Relaxed point defects in ZrSc2N3 (P63/mmc)

Each is one defect in a periodic cell, named by the atoms that it adds and removes. Nearby atoms may have rearranged, and its site needn't be the most stable one. Unless it was free, the lattice is the bulk crystal's, which may come from another functional.

O in place of one N atom (N71OSc48Zr24), relaxed in r2SCAN:
144
Lattice="9.5339 0 0 0 10.9954 0 0 21.9908 15.9238" pbc="T T T"
O 0.003 0.002 0.001
N 3.165 0.001 0.002
N 6.372 0.001 0.002
N 1.582 2.734 0
N 4.769 2.749 0
N 7.956 2.734 0
N 0.002 5.499 0.001
N 3.177 5.499 0.001
N 6.361 5.499 0.001
N 4.769 8.249 0
N 1.582 8.263 0
N 7.956 8.263 0
Sc 3.18 1.834 1.294
Sc 6.358 1.833 1.294
Sc 0.002 1.869 1.319
Sc 1.593 4.587 1.299
Sc 4.769 4.579 1.3
Sc 7.944 4.587 1.299
Sc 0.002 7.331 1.292
Sc 3.183 7.325 1.293
Sc 6.354 7.325 1.293
Sc 1.621 10.061 1.325
Sc 4.769 10.079 1.299
Sc 7.917 10.061 1.325
N 0.002 3.657 2.585
N 3.179 3.664 2.592
N 6.358 3.664 2.592
N 1.591 6.415 2.587
N 4.769 6.416 2.586
N 7.946 6.415 2.587
N 0.002 9.171 2.58
N 3.175 9.166 2.584
N 6.363 9.166 2.584
N 1.582 11.907 2.576
N 4.769 11.912 2.588
N 7.955 11.908 2.577
Zr 1.589 8.235 3.984
Zr 4.769 8.24 3.981
Zr 7.948 8.235 3.984
Zr 0.002 10.993 3.98
Zr 3.181 10.995 3.985
Zr 6.356 10.995 3.985
Zr 1.594 13.737 3.985
Zr 4.769 13.736 3.982
Zr 7.943 13.737 3.985
Zr 0.002 16.487 3.981
Zr 3.18 16.49 3.981
Zr 6.358 16.49 3.981
N 0.002 9.163 5.364
N 3.179 9.163 5.365
N 6.358 9.163 5.365
N 1.591 11.913 5.369
N 4.769 11.913 5.373
N 7.947 11.913 5.369
N 0.002 14.659 5.367
N 3.179 14.66 5.368
N 6.358 14.659 5.368
N 1.591 17.411 5.371
N 4.768 17.412 5.371
N 7.947 17.411 5.371
Sc 1.59 10.079 6.665
Sc 4.768 10.079 6.666
Sc 7.947 10.079 6.665
Sc 0.002 12.828 6.671
Sc 3.18 12.828 6.673
Sc 6.357 12.828 6.673
Sc 1.591 15.577 6.666
Sc 4.769 15.577 6.666
Sc 7.946 15.577 6.667
Sc 0.002 18.325 6.672
Sc 3.18 18.326 6.671
Sc 6.357 18.326 6.671
N 0.002 10.996 7.962
N 3.179 10.996 7.962
N 6.358 10.996 7.962
N 1.59 13.745 7.964
N 4.769 13.745 7.964
N 7.947 13.745 7.964
N 0.002 16.494 7.962
N 3.179 16.494 7.962
N 6.358 16.494 7.962
N 1.59 19.243 7.963
N 4.769 19.243 7.963
N 7.947 19.243 7.963
Sc 0.002 14.663 9.258
Sc 3.18 14.662 9.259
Sc 6.357 14.663 9.259
Sc 1.591 17.411 9.254
Sc 4.769 17.411 9.254
Sc 7.946 17.411 9.254
Sc 0.002 20.16 9.259
Sc 3.18 20.16 9.257
Sc 6.357 20.16 9.257
Sc 1.59 22.909 9.255
Sc 4.769 22.909 9.254
Sc 7.947 22.909 9.255
N 1.59 15.58 10.558
N 4.769 15.578 10.558
N 7.947 15.58 10.558
N 0.002 18.327 10.555
N 3.18 18.326 10.553
N 6.357 18.326 10.553
N 1.591 21.077 10.56
N 4.769 21.078 10.556
N 7.947 21.077 10.56
N 0.002 23.824 10.557
N 3.179 23.824 10.556
N 6.358 23.824 10.556
Zr 0.002 16.504 11.944
Zr 3.18 16.502 11.944
Zr 6.357 16.502 11.944
Zr 1.594 19.248 11.94
Zr 4.769 19.247 11.944
Zr 7.943 19.248 11.94
Zr 0.002 22 11.945
Zr 3.181 21.997 11.94
Zr 6.356 21.997 11.94
Zr 1.589 24.748 11.941
Zr 4.769 24.743 11.944
Zr 7.948 24.748 11.941
N 1.583 21.082 13.345
N 4.769 21.079 13.333
N 7.955 21.082 13.345
N 0.002 23.815 13.349
N 3.175 23.82 13.345
N 6.363 23.82 13.345
N 1.591 26.576 13.334
N 4.769 26.573 13.334
N 7.946 26.576 13.334
N 0.002 29.329 13.343
N 3.18 29.322 13.337
N 6.358 29.322 13.337
Sc 1.621 22.927 14.606
Sc 4.769 22.909 14.632
Sc 7.917 22.927 14.605
Sc 0.002 25.658 14.628
Sc 3.183 25.663 14.627
Sc 6.354 25.663 14.627
Sc 1.593 28.401 14.631
Sc 4.769 28.409 14.631
Sc 7.944 28.401 14.631
Sc 0.002 31.12 14.6
Sc 3.179 31.155 14.626
Sc 6.359 31.155 14.626
